Relaxed point defects in Cu2ZnGeTe3S (Cm)

Each is one defect in a periodic cell, named by the atoms that it adds and removes. Nearby atoms may have rearranged, and its site needn't be the most stable one. Unless it was free, the lattice is the bulk crystal's, which may come from another functional.

One interstitial H atom (Cu12Ge6HS6Te18Zn6, charge -1), loosely relaxed in r2SCAN+rVV10:
49
Lattice="4.0355 -8.263 -5.7818 4.1492 -8.263 5.7747 -8.1847 -8.263 0.0071" pbc="T T T"
S -0.129 -12.393 -4.5
S 4.04 -8.249 -4.466
Zn 1.867 -12.314 -3.24
Zn -2.203 -16.526 -3.114
Ge -1.96 -12.393 -3.067
Ge 2.223 -8.25 -3.041
Te 2.09 -18.702 -1.664
Te 2.113 -14.38 -1.657
Te -2.089 -18.569 -1.464
Te -2.094 -14.468 -1.472
Te 6.122 -14.45 -1.491
Te -6.24 -10.264 -1.497
Te -2.098 -10.332 -1.466
Te 2.02 -10.346 -1.516
Te -2.105 -6.171 -1.475
Te 2.002 -6.175 -1.496
Cu 0.055 -14.569 -0.187
Cu 0.048 -18.497 -0.146
Cu 4.036 -18.796 -0.008
Cu -4.158 -14.278 0.032
Cu 4.064 -14.24 -0.009
Cu -4.196 -10.559 -0.024
Cu 4.038 -10.517 0.035
Cu -0.032 -10.114 -0.005
Cu -0.049 -6.415 0.006
Cu -4.217 -5.964 -0.04
Cu -0.052 -1.799 0.014
Cu -0.038 -22.916 0.056
H 1.825 -16.512 0.108
S 0.664 -16.53 0.845
Te 0.074 -12.418 1.138
Te -4.069 -8.264 1.127
Te 0.078 -4.115 1.141
Te 0.012 -20.638 1.221
Te 4.26 -16.529 1.2
S -4.144 -12.397 1.284
S 4.055 -12.398 1.296
S -0.058 -8.269 1.29
Te 4.047 -8.267 1.251
Ge -1.729 -16.549 2.52
Zn -2.181 -12.55 2.59
Zn 2.067 -16.52 2.727
Ge -5.976 -12.383 2.717
Ge 2.21 -12.383 2.694
Zn 5.969 -12.335 2.71
Ge -1.918 -8.278 2.659
Zn 1.856 -8.257 2.667
Te -2.099 -14.524 4.257
Te 2.063 -10.32 4.296

One interstitial H atom (Cu12Ge6HS6Te18Zn6, atomic moments summing to 0.7 μB), loosely relaxed in r2SCAN+rVV10:
49
Lattice="4.0355 -8.263 -5.7818 4.1492 -8.263 5.7747 -8.1847 -8.263 0.0071" pbc="T T T"
S -4.083 -16.514 -4.467
S -0.026 -12.365 -4.443
Zn -2.169 -16.495 -3.077
Ge -1.889 -12.38 -3.054
Zn 1.924 -12.371 -3.109
Ge 2.231 -8.267 -3.055
Te -2.019 -18.553 -1.453
Te 2.1 -18.576 -1.499
Te -2.013 -14.43 -1.459
Te 2.101 -14.421 -1.495
Te 6.173 -14.434 -1.478
Te -5.963 -10.394 -1.52
Te -2.069 -10.297 -1.471
Te 2.044 -10.339 -1.485
Te -2.016 -6.161 -1.462
Te 2.081 -6.179 -1.494
Cu 0.035 -22.931 0.02
Cu 0.053 -18.353 -0.002
Cu 0.061 -14.627 -0.009
Cu -4.078 -14.215 0.016
Cu 4.122 -14.208 0.02
Cu 4.093 -10.518 -0.002
Cu -0.015 -10.094 0.011
Cu 0.038 -6.418 -0.003
Cu -4.077 -5.92 0.014
Cu 4.09 -18.762 0.075
Cu -0.024 -1.878 0.07
Cu -4.003 -10.505 0.176
Te 0.116 -20.643 1.173
Te -4.074 -16.506 1.171
S 0.159 -16.486 1.244
Te 4.212 -16.482 1.208
Te 0.108 -12.374 1.184
Te -3.99 -8.198 1.218
Te 0.11 -4.153 1.198
S -4.05 -12.402 1.349
S 4.128 -12.357 1.303
S 0.035 -8.25 1.304
Ge -1.765 -16.449 2.612
Zn 6.076 -12.459 2.608
Zn 2.006 -16.48 2.682
Ge -5.91 -12.361 2.747
Zn -2.101 -12.376 2.689
Ge 2.27 -12.379 2.706
Ge -1.806 -8.235 2.726
Zn 1.954 -8.215 2.661
Te -1.963 -14.405 4.311
Te 2.079 -10.293 4.299
H 4.602 -10.015 4.29

One interstitial H atom (Cu24Ge12HS12Te36Zn12, charge +1), relaxed in r2SCAN+rVV10:
97
Lattice="-0.0569 12.3944 -5.7782 -8.071 0 11.5635 8.2984 0 11.5494" pbc="T T T"
Ge -1.891 12.383 -3.079
Te -2.041 10.323 -1.489
Te 2.061 10.331 -1.501
Cu 0.003 1.833 -0.014
Cu 0.007 6.413 -0.015
Cu 0.018 10.113 -0.012
Te 0.12 4.12 1.142
Te 0.099 12.383 1.189
S 0.011 -0.001 1.293
S 0.029 8.262 1.274
S -4.081 12.387 1.298
S 4.097 12.393 1.296
Zn -2.114 4.041 2.585
Ge -1.816 8.338 2.649
Ge 2.248 4.111 2.705
Zn 1.958 8.284 2.656
Te -1.815 6.169 4.213
Te -1.987 2.057 4.287
Te 2.1 2.053 4.296
Te 2.071 6.202 4.278
H -3.697 6.365 4.257
Te -6.084 10.333 4.29
Te -1.989 10.346 4.302
Te 2.109 10.332 4.289
Te 6.189 10.338 4.288
Cu -4.035 1.829 5.771
Cu 4.153 1.843 5.781
Cu 0.055 2.268 5.788
Cu -4.093 6.381 5.823
Cu 4.133 6.413 5.781
Cu -4.038 10.105 5.776
Cu 4.151 10.111 5.786
Cu 0.065 10.557 5.776
Cu 0.147 5.992 5.923
Te -3.923 4.103 6.963
Te 4.246 4.126 6.951
Te 0.157 8.296 6.997
Te -3.932 12.387 6.956
S 0.072 4.098 7.103
S -4.024 8.263 7.079
S 4.152 8.262 7.073
Zn -2.087 0.014 8.435
Zn -6.177 4.126 8.435
Zn 2.031 4.125 8.447
Zn 6.091 8.263 8.432
Zn 2.005 12.391 8.435
Ge -5.873 0.003 8.482
Ge 2.314 0.006 8.486
Ge -1.776 4.135 8.508
Ge 6.393 4.128 8.483
Ge -5.888 8.256 8.49
Zn -2.089 8.266 8.456
Ge 2.324 8.264 8.5
Ge -1.782 12.392 8.489
Te -6.019 2.068 10.065
Te -1.941 2.065 10.077
Te 2.16 2.066 10.078
Te 6.246 2.062 10.061
Te -6.016 6.186 10.064
Te -1.943 6.206 10.083
Te 2.144 6.195 10.073
Te 6.249 6.201 10.059
Te -1.936 10.328 10.074
Te 2.153 10.333 10.074
Cu 4.199 5.978 11.542
Cu 4.208 10.545 11.548
Cu 0.112 1.843 11.56
Cu -3.983 2.282 11.576
Cu 4.21 2.284 11.567
Cu -3.983 5.978 11.582
Cu 0.101 6.417 11.568
Cu 0.108 10.114 11.565
Cu -3.978 10.545 11.57
Te 4.303 -0.001 12.738
Te 0.21 4.129 12.728
Te -3.882 8.262 12.743
Te 4.301 8.256 12.724
S 4.214 4.142 12.849
S 0.121 0 12.857
S -3.974 4.129 12.868
S 0.109 8.265 12.854
Zn -6.118 0 14.212
Zn -2.026 4.126 14.215
Zn 2.052 8.302 14.196
Ge 2.36 4.103 14.252
Ge -1.732 8.269 14.272
Te -1.878 2.069 15.845
Te -1.89 6.192 15.849
Te 2.149 6.204 15.829
Te 2.206 2.055 15.853
Cu 0.163 2.281 17.345
Cu 0.169 10.551 17.331
Cu 0.131 5.989 17.38
Te 0.267 -0.001 18.518
Te 0.261 8.277 18.517
S 0.171 4.123 18.642
Zn -1.98 0.003 19.997

One interstitial Na atom (Cu12Ge6NaS6Te18Zn6, charge -1), loosely relaxed in r2SCAN+rVV10:
49
Lattice="4.0355 -8.263 -5.7818 4.1492 -8.263 5.7747 -8.1847 -8.263 0.0071" pbc="T T T"
S -0.11 -12.345 -4.455
S 3.902 -8.263 -4.441
Zn 1.849 -12.436 -3.118
Zn -2.461 -16.507 -2.978
Ge -1.922 -12.331 -2.988
Ge 2.078 -8.283 -3.048
Na 4.067 -16.526 -1.779
Te 1.909 -18.569 -1.561
Te 1.893 -14.522 -1.61
Te -6.195 -10.391 -1.534
Te 2.06 -10.371 -1.527
Te 2.058 -6.186 -1.534
Te -2.066 -18.594 -1.417
Te -2.052 -14.411 -1.43
Te 6.189 -14.43 -1.45
Te -2.031 -10.286 -1.313
Te -2.047 -6.216 -1.321
Cu 3.959 -14.239 -0.072
Cu 4.002 -18.797 -0.037
Cu -4.124 -14.19 0.005
Cu 4.057 -10.616 0.036
Cu -4.181 -10.51 0.019
Cu -4.183 -5.932 0.035
Cu 0.02 -22.924 0.088
Cu -0.006 -18.354 0.071
Cu 0.006 -14.674 0.085
Cu 0.109 -10.078 0.075
Cu 0.108 -6.438 0.052
Cu 0.02 -1.863 0.089
Te -3.771 -16.532 1.092
Te -4.569 -8.235 1.143
Te 0.088 -20.645 1.241
Te 0.055 -12.385 1.229
Te 0.084 -4.159 1.214
Te 4.053 -16.524 1.25
S 3.999 -12.454 1.321
S -4.161 -12.37 1.311
S 0.52 -8.248 1.301
S 0.073 -16.525 1.361
Ge -2.08 -8.336 2.194
Zn 5.989 -12.418 2.601
Zn 2.393 -8.257 2.596
Ge -5.968 -12.364 2.742
Zn -2.211 -12.366 2.659
Ge -1.766 -16.53 2.755
Zn 1.909 -16.525 2.816
Ge 2.176 -12.456 2.776
Te -2.039 -14.41 4.254
Te 2.159 -10.348 4.326

One interstitial Na atom (Cu24Ge12NaS12Te36Zn12, charge +1), relaxed in r2SCAN+rVV10:
97
Lattice="-0.0569 12.3944 -5.7782 -8.071 0 11.5635 8.2984 0 11.5494" pbc="T T T"
Te -2.031 10.328 -1.511
Te 2.03 10.342 -1.511
Cu -0.002 6.472 -0.028
Cu 0.001 10.127 -0.001
Cu -0.017 2.006 0.127
Te 0.101 4.235 1.221
S -0.004 0.002 1.274
S 0.003 8.289 1.296
Zn 5.862 12.391 2.621
Ge -1.868 0.008 2.701
Zn -2.172 4.162 2.666
Ge 2.271 4.153 2.716
Ge -1.842 8.274 2.707
Zn 1.942 8.271 2.654
Te -1.978 2.087 4.265
Te 2.086 2.068 4.263
Te -1.996 6.213 4.295
Te 2.089 6.219 4.292
Te -6.053 10.296 4.29
Te -1.999 10.343 4.288
Te 2.078 10.33 4.284
Te 6.133 10.278 4.29
Cu -4.017 1.872 5.753
Cu 4.13 1.87 5.755
Cu 0.056 2.303 5.773
Cu 0.05 5.995 5.786
Cu -4.04 6.416 5.786
Cu 4.135 6.42 5.782
Cu -4.022 10.109 5.808
Cu 4.097 10.113 5.808
Cu 0.043 10.551 5.789
Te 0.152 0.017 6.935
Te 4.235 4.137 6.946
S -3.935 0.002 7.005
S 4.08 0.003 7.02
Te -3.94 4.134 6.955
Te 0.149 8.272 6.959
S 0.054 4.143 7.068
S -4.02 8.257 7.084
S 4.136 8.259 7.082
Ge -5.728 0 8.419
Zn -2.043 0.008 8.437
Zn 1.989 4.142 8.426
Zn -6.175 4.156 8.426
Zn -2.082 8.262 8.442
Zn 6.069 8.259 8.438
Zn 1.987 12.393 8.434
Ge 2.27 0.007 8.488
Ge -1.786 4.14 8.483
Ge 6.396 4.165 8.455
Ge -5.854 8.261 8.498
Ge 2.292 8.258 8.49
Ge -1.783 12.393 8.49
Te -5.994 2.099 10.075
Te -1.939 2.071 10.064
Te 2.132 2.082 10.06
Te 6.188 2.113 10.067
Te -6.024 6.198 10.073
Te -1.94 6.203 10.07
Te 2.149 6.191 10.066
Te 6.232 6.208 10.071
Te -1.938 10.324 10.071
Te 2.155 10.334 10.062
Cu -3.995 10.53 11.542
Cu 4.224 10.53 11.521
Cu 0.101 1.853 11.569
Cu -3.962 2.293 11.587
Cu 4.151 2.286 11.583
Cu -3.978 5.981 11.566
Cu 4.19 5.985 11.565
Cu 0.108 6.411 11.558
Cu 0.111 10.107 11.556
Te -3.876 0.003 12.741
Te 4.285 0.003 12.729
Te 0.201 4.133 12.739
Te -3.89 8.262 12.734
Te 4.305 8.267 12.726
Te 0.228 12.382 12.731
S 0.12 8.26 12.844
S 0.111 0.004 12.854
S -3.961 4.143 12.867
S 4.192 4.141 12.858
Zn -6.112 0.005 14.197
Zn -2.024 4.123 14.223
Ge -1.727 8.222 14.24
Zn 2.062 8.238 14.192
Ge 2.349 4.129 14.263
Te 2.212 2.059 15.841
Te 2.217 6.198 15.839
Te -1.881 2.064 15.852
Te -1.894 6.183 15.854
Cu 0.168 2.265 17.335
Cu 0.171 5.929 17.308
Cu 0.152 10.393 17.461
S 0.179 4.109 18.628
Te 0.268 8.164 18.56
Na 0.175 0.005 21.515

One interstitial Na atom (Cu24Ge12NaS12Te36Zn12, atomic moments summing to 0.7 μB), relaxed in r2SCAN+rVV10:
97
Lattice="-0.0569 12.3944 -5.7782 -8.071 0 11.5635 8.2984 0 11.5494" pbc="T T T"
Te -2.005 10.31 -1.543
Te 2.042 10.351 -1.518
Cu 0.004 6.475 -0.029
Cu 0.012 10.132 -0.005
Cu -0.003 2.005 0.12
Te 0.088 4.242 1.228
S 0 0.003 1.258
S 0.007 8.294 1.294
Ge -5.713 12.386 2.573
Zn 5.902 12.39 2.578
Ge -1.851 0.009 2.694
Zn -2.165 4.186 2.659
Ge 2.267 4.159 2.712
Ge -1.843 8.282 2.705
Zn 1.945 8.271 2.654
Te -1.951 2.108 4.233
Te 2.095 2.07 4.255
Te -2 6.226 4.305
Te 2.092 6.219 4.295
Te -6.055 10.237 4.338
Te -1.999 10.346 4.288
Te 2.081 10.329 4.286
Te 6.139 10.296 4.294
Cu -3.985 1.896 5.718
Cu 4.135 1.868 5.755
Cu 0.065 2.298 5.771
Cu 0.051 5.991 5.784
Cu -4.049 6.412 5.79
Cu 4.139 6.417 5.783
Cu -4.014 10.095 5.821
Cu 4.104 10.112 5.809
Cu 0.041 10.55 5.787
S -3.782 0.01 6.908
Te 0.176 0.018 6.941
S 4.082 0.003 7.022
Te -3.946 4.132 6.956
Te 4.238 4.134 6.953
Te 0.15 8.27 6.958
S 0.057 4.14 7.068
S -4.025 8.243 7.097
S 4.137 8.257 7.085
Zn -2.019 0.008 8.423
Zn -6.184 4.134 8.448
Zn 1.992 4.141 8.427
Zn 6.074 8.229 8.431
Zn -2.087 8.252 8.437
Zn 1.987 12.389 8.441
Ge 2.287 0.005 8.485
Ge -1.791 4.132 8.481
Ge 6.404 4.151 8.465
Ge -5.866 8.262 8.5
Ge 2.291 8.265 8.496
Te -1.944 10.309 10.045
Te -5.988 2.144 10.109
Te -1.935 2.067 10.064
Te 2.138 2.081 10.06
Te 6.2 2.093 10.066
Te -6.023 6.201 10.068
Te -1.935 6.195 10.072
Te 2.151 6.194 10.066
Te 6.227 6.197 10.085
Te 2.159 10.335 10.08
Cu 0.097 10.104 11.547
Cu -3.985 10.533 11.54
Cu 4.258 10.522 11.485
Cu 0.103 1.851 11.567
Cu -3.952 2.307 11.595
Cu 4.164 2.288 11.58
Cu -3.98 5.993 11.563
Cu 4.184 5.992 11.577
Cu 0.111 6.409 11.56
Te -3.875 0.003 12.723
Te 4.286 0.004 12.736
Te 0.208 4.129 12.741
Te -3.888 8.267 12.741
Te 4.303 8.276 12.724
Te 0.11 12.385 12.698
S 0.122 8.261 12.842
S 0.112 0.002 12.855
S 4.191 4.139 12.861
S -3.962 4.161 12.87
Zn -6.111 0.008 14.18
Zn -2.027 4.138 14.214
Ge -1.72 8.24 14.248
Zn 2.057 8.259 14.21
Ge -1.735 0 14.264
Ge 2.352 4.111 14.276
Na 0.197 12.389 15.686
Te -1.893 2.083 15.826
Te 2.218 6.191 15.828
Te 2.214 2.043 15.858
Te -1.885 6.19 15.856
Cu 0.15 2.273 17.32
Cu 0.179 5.926 17.307
Cu 0.159 10.394 17.465
S 0.18 4.107 18.626
Te 0.252 8.155 18.568

One interstitial Li atom (Cu12Ge6LiS6Te18Zn6, charge -1), loosely relaxed in r2SCAN+rVV10:
49
Lattice="4.0355 -8.263 -5.7818 4.1492 -8.263 5.7747 -8.1847 -8.263 0.0071" pbc="T T T"
S -4.105 -16.521 -4.48
S -0.124 -12.405 -4.463
Zn 1.866 -12.366 -3.191
Zn -2.204 -16.532 -3.069
Ge 2.215 -8.264 -3.064
Ge -1.945 -12.41 -3.017
Te 2.112 -18.664 -1.599
Te 2.121 -14.424 -1.6
Te 2.024 -10.369 -1.528
Te -6.154 -10.281 -1.527
Te 2.025 -6.176 -1.505
Te -2.041 -18.56 -1.397
Te -2.047 -14.484 -1.411
Te 6.131 -14.449 -1.448
Te -2.073 -10.342 -1.432
Te -2.075 -6.157 -1.441
Cu 0.114 -18.4 -0.063
Cu 0.113 -14.645 -0.092
Cu -4.143 -14.258 0.037
Cu 4.069 -14.248 0.039
Cu -4.16 -10.557 0.028
Cu 4.042 -10.512 0.026
Cu -0.004 -10.141 0.015
Cu -0.014 -6.424 0.004
Cu -4.185 -5.969 -0.001
Cu 0.053 -22.872 0.073
Cu 4.057 -18.794 0.052
Cu 0.028 -1.883 0.06
S 0.592 -16.511 1.052
Te 0.055 -20.616 1.233
Te 4.225 -16.527 1.218
Te 0.099 -12.427 1.162
Te -4.084 -8.263 1.164
Te 3.866 -8.259 1.236
Te 0.1 -4.157 1.194
S -4.121 -12.398 1.321
S 4.064 -12.384 1.303
S -0.126 -8.278 1.282
Ge -1.589 -16.584 2.267
Zn -2.157 -12.49 2.634
Ge 2.23 -12.39 2.707
Zn 5.981 -12.364 2.704
Ge -1.951 -8.283 2.695
Zn 1.718 -8.255 2.656
Zn 2.08 -16.521 2.753
Ge -5.941 -12.363 2.755
Li -4.004 -16.527 4.08
Te -2.002 -14.541 4.199
Te 2.079 -10.323 4.332

One interstitial Li atom (Cu12Ge6LiS6Te18Zn6, atomic moments summing to 0.7 μB), relaxed in r2SCAN+rVV10:
49
Lattice="4.0355 -8.263 -5.7818 4.1492 -8.263 5.7747 -8.1847 -8.263 0.0071" pbc="T T T"
S 3.994 -8.276 -4.486
S -0.048 -12.402 -4.447
Zn -2.334 -16.525 -3.109
Zn 1.891 -12.423 -3.105
Ge 2.153 -8.266 -3.07
Ge -1.888 -12.372 -3.039
Li -0.022 -16.525 -1.556
Te 2.03 -14.452 -1.467
Te 6.12 -14.443 -1.463
Te -6.134 -10.34 -1.476
Te 2.093 -10.348 -1.528
Te -2.041 -6.201 -1.451
Te 2.092 -6.179 -1.525
Te -2.065 -18.597 -1.446
Te 2.023 -18.599 -1.443
Te -2.056 -14.446 -1.446
Te -2.046 -10.305 -1.442
Cu -0.005 -22.965 -0.009
Cu 4.068 -18.821 0.038
Cu 4.057 -14.225 0.032
Cu 0.057 -10.11 -0.045
Cu 0.062 -6.376 -0.042
Cu -0.006 -1.868 0.016
Cu -0.024 -18.448 0.124
Cu -0.006 -14.585 0.127
Cu -4.113 -14.24 0.062
Cu -4.107 -10.519 0.053
Cu 4.07 -10.53 0.068
Cu -4.098 -5.992 0.054
Te 0.088 -20.716 1.223
Te -3.976 -16.52 1.219
Te 4.157 -16.528 1.173
Te 0.06 -12.329 1.247
S 0.286 -8.243 1.167
Te 0.087 -4.147 1.188
S 0.02 -16.521 1.315
S -4.089 -12.383 1.33
S 4.076 -12.39 1.335
Te -4.104 -8.263 1.263
Ge -1.648 -8.279 2.585
Ge -1.839 -16.524 2.746
Zn 1.968 -16.521 2.683
Ge -5.941 -12.401 2.718
Zn -2.179 -12.386 2.721
Ge 2.232 -12.395 2.747
Zn 6.029 -12.375 2.663
Zn 2.021 -8.263 2.701
Te -1.977 -14.452 4.313
Te 2.089 -10.329 4.326

One interstitial Li atom (Cu24Ge12LiS12Te36Zn12, charge +1), relaxed in r2SCAN+rVV10:
97
Lattice="-0.0569 12.3944 -5.7782 -8.071 0 11.5635 8.2984 0 11.5494" pbc="T T T"
Te -2.048 10.328 -1.485
Te 2.037 10.342 -1.492
Cu -0.013 1.856 0.006
Cu -0.006 6.415 -0.002
Cu -0.002 10.126 0.012
Te 0.083 4.136 1.178
Te 0.105 12.392 1.224
S -0.005 0.005 1.293
S 0.008 8.265 1.284
Zn 1.944 8.248 2.639
Ge -1.839 0.002 2.712
Zn -2.146 4.128 2.661
Ge 2.232 4.134 2.704
Ge -1.834 8.237 2.683
Li -0.031 12.387 4.211
Te -1.992 2.07 4.295
Te 2.096 2.061 4.284
Te -2.009 6.193 4.292
Te 2.101 6.205 4.283
Te -6.097 10.328 4.293
Te -2.029 10.313 4.292
Te 2.11 10.329 4.277
Te 6.18 10.341 4.278
Cu 4.162 1.868 5.75
Cu -4.049 1.865 5.766
Cu 0.054 2.264 5.788
Cu 0.053 5.956 5.756
Cu -4.052 6.419 5.788
Cu 4.147 6.417 5.775
Cu -4.071 10.119 5.811
Cu 4.15 10.118 5.792
Cu 0.042 10.456 5.842
Te 4.239 4.134 6.949
S -4.078 0.003 7.039
S 4.228 0.003 7.011
Te -3.947 4.134 6.954
Te 0.152 8.21 6.981
S 0.065 4.122 7.063
S -4.048 8.263 7.087
S 4.158 8.262 7.069
Zn -2.225 0.002 8.422
Ge 2.423 0.003 8.431
Zn -6.195 4.141 8.435
Zn 2.002 4.153 8.418
Zn -2.11 8.26 8.44
Zn 6.098 8.269 8.431
Ge -5.899 0.005 8.494
Ge 6.396 4.143 8.474
Ge -1.782 4.155 8.46
Ge -5.896 8.265 8.495
Ge 2.323 8.263 8.483
Te -1.919 10.326 10.049
Te 2.144 10.34 10.047
Te -6.043 2.08 10.068
Te -1.972 2.082 10.071
Te 2.168 2.072 10.057
Te 6.24 2.072 10.054
Te -6.034 6.196 10.07
Te -1.947 6.202 10.072
Te 2.156 6.199 10.062
Te 6.242 6.208 10.06
Cu 0.11 6.448 11.538
Cu -3.967 10.536 11.531
Cu 4.193 10.537 11.536
Cu 0.104 1.941 11.612
Cu -4.017 2.281 11.586
Cu 4.209 2.288 11.569
Cu -3.991 5.986 11.569
Cu 4.203 5.986 11.557
Cu 0.115 10.12 11.557
Te -3.897 0.003 12.742
Te 4.307 0.005 12.734
Te -3.885 8.27 12.734
Te 4.297 8.267 12.729
S 0.115 0.001 12.82
Te 0.211 4.187 12.752
S -3.992 4.138 12.861
S 4.214 4.141 12.851
S 0.117 8.276 12.851
Zn -6.143 0.003 14.217
Zn 2.071 0.004 14.191
Zn -2.052 4.149 14.213
Zn 2.056 8.268 14.21
Ge -1.746 0.006 14.257
Ge 2.375 4.142 14.263
Ge -1.73 8.27 14.261
Te -1.865 2.082 15.827
Te 2.202 2.065 15.823
Te -1.881 6.204 15.843
Te 2.202 6.209 15.842
Cu 0.17 2.297 17.332
Cu 0.163 5.991 17.34
Cu 0.155 10.551 17.339
Te 0.271 0.01 18.495
Te 0.26 8.271 18.511
S 0.168 4.14 18.625
Zn -1.936 0.008 19.99

One interstitial Be atom (BeCu12Ge6S6Te18Zn6), loosely relaxed in r2SCAN+rVV10:
49
Lattice="4.0355 -8.263 -5.7818 4.1492 -8.263 5.7747 -8.1847 -8.263 0.0071" pbc="T T T"
S -0.14 -12.442 -4.485
S -4.122 -16.541 -4.437
Zn 1.865 -12.352 -3.236
Zn -2.23 -16.544 -3.059
Ge 2.233 -8.273 -3.051
Ge -1.942 -12.421 -3.024
Te 2.141 -18.74 -1.677
Te 2.115 -14.417 -1.664
Te 2.018 -10.366 -1.525
Te -6.242 -10.32 -1.517
Te 2.002 -6.196 -1.503
Te -2.095 -14.514 -1.379
Te 6.117 -14.448 -1.441
Te -2.085 -10.365 -1.428
Te -2.087 -6.172 -1.436
Te -2.066 -18.547 -1.346
Cu 0.141 -18.462 -0.151
Cu 0.086 -14.771 -0.181
Cu 4.052 -18.838 0.039
Cu 4.044 -14.256 0.005
Cu -4.193 -10.55 -0.012
Cu -0.02 -10.174 0.024
Cu -0.029 -6.437 0.038
Cu -4.214 -6.009 -0.037
Cu -0.029 -1.833 0.033
Cu -0.012 -22.955 0.05
Cu -4.197 -14.291 0.082
Cu 4.002 -10.542 0.069
Be -0.925 -16.657 0.826
S 0.977 -16.577 0.837
Te 0.108 -12.506 1.117
Te 0.055 -20.672 1.223
Te 4.287 -16.55 1.201
Te -4.132 -8.283 1.161
Te 0.106 -4.134 1.173
S -4.163 -12.391 1.294
S 4.034 -12.425 1.313
S -0.128 -8.308 1.299
Te 3.765 -8.289 1.26
Zn -2.158 -12.539 2.527
Ge -2.168 -16.579 2.603
Ge 2.198 -12.398 2.716
Zn 5.982 -12.391 2.661
Ge -1.974 -8.309 2.67
Zn 2.184 -16.536 2.81
Ge -5.964 -12.389 2.766
Zn 1.672 -8.271 2.773
Te -2.092 -14.521 4.221
Te 2.064 -10.351 4.338

One interstitial Be atom (BeCu24Ge12S12Te36Zn12, charge +2), loosely relaxed in r2SCAN+rVV10:
97
Lattice="-0.0569 12.3944 -5.7782 -8.071 0 11.5635 8.2984 0 11.5494" pbc="T T T"
Te -2.026 10.319 -1.496
Te 2.065 10.339 -1.514
Cu 0.019 1.854 -0.004
Cu 0.024 6.423 -0.007
Cu 0.02 10.111 -0.02
Te 0.109 4.141 1.162
S 0.032 0.008 1.286
S 0.01 8.274 1.283
Zn -2.117 4.131 2.648
Zn 1.929 8.202 2.61
Ge -1.775 0.005 2.73
Ge 2.256 4.146 2.682
Ge -1.822 8.247 2.705
Te 2.177 10.394 4.247
Te -1.972 2.085 4.29
Te 2.125 2.079 4.262
Te -1.976 6.186 4.286
Te 2.133 6.211 4.285
Te -6.057 10.332 4.286
Te 6.224 10.347 4.274
Te -1.977 10.355 4.271
Cu 4.178 1.886 5.735
Cu -4.008 1.859 5.795
Cu 0.082 2.293 5.76
Cu 0.082 5.96 5.752
Cu -4.017 6.413 5.782
Cu 4.182 6.407 5.779
Cu -4.017 10.109 5.783
Cu 4.207 10.122 5.803
Cu 0.063 10.454 5.793
Te 0.186 0.004 6.91
S 4.278 0.008 6.974
Te -3.914 4.135 6.962
Te 4.254 4.128 6.967
Te 0.184 8.219 6.975
S -4.004 0.006 7.071
S 0.069 4.13 7.069
S -4.023 8.262 7.069
S 4.182 8.262 7.06
Ge 2.42 0.009 8.309
Zn -2.067 0.006 8.399
Zn -6.161 4.134 8.432
Zn 1.992 4.202 8.393
Zn -2.099 8.255 8.417
Zn 6.131 8.265 8.416
Ge -5.845 0.007 8.492
Ge 6.417 4.149 8.489
Ge -1.772 4.156 8.486
Ge -5.871 8.261 8.478
Ge 2.356 8.272 8.483
Te 2.227 2.013 10.038
Te 6.275 2.064 10.047
Te -6.005 2.08 10.063
Te -1.921 2.053 10.056
Te -6.01 6.195 10.055
Te -1.921 6.223 10.075
Te 2.185 6.199 10.065
Te 6.265 6.219 10.059
Te -1.883 10.304 10.053
Te 2.191 10.325 10.082
Be 0.788 0.014 10.826
Cu 0.135 6.454 11.537
Cu -3.944 10.528 11.512
Cu 0.109 1.956 11.591
Cu -3.969 2.295 11.566
Cu 4.261 2.275 11.583
Cu -3.974 6.008 11.563
Cu 4.228 5.989 11.565
Cu 0.147 10.111 11.575
Cu 4.242 10.546 11.569
Te -3.894 0.004 12.711
Te 4.384 0 12.75
Te -3.873 8.283 12.746
Te 4.319 8.268 12.745
S 4.233 4.137 12.845
S -3.965 4.153 12.842
Te 0.247 4.191 12.753
S 0.235 0.003 12.884
S 0.133 8.27 12.868
Zn -6.12 0.009 14.215
Zn -2.033 4.159 14.189
Zn 2.079 8.263 14.227
Ge -1.824 0.011 14.304
Zn 2.239 0.003 14.276
Ge 2.41 4.136 14.274
Ge -1.714 8.265 14.273
Te -1.837 2.112 15.83
Te -1.849 6.19 15.843
Te 2.228 6.204 15.849
Te 2.241 2.077 15.86
Cu 0.186 5.981 17.35
Cu 0.198 10.553 17.335
Cu 0.187 2.29 17.353
Te 0.316 0.003 18.506
Te 0.286 8.267 18.499
S 0.184 4.136 18.639
Zn -1.9 0.007 19.986
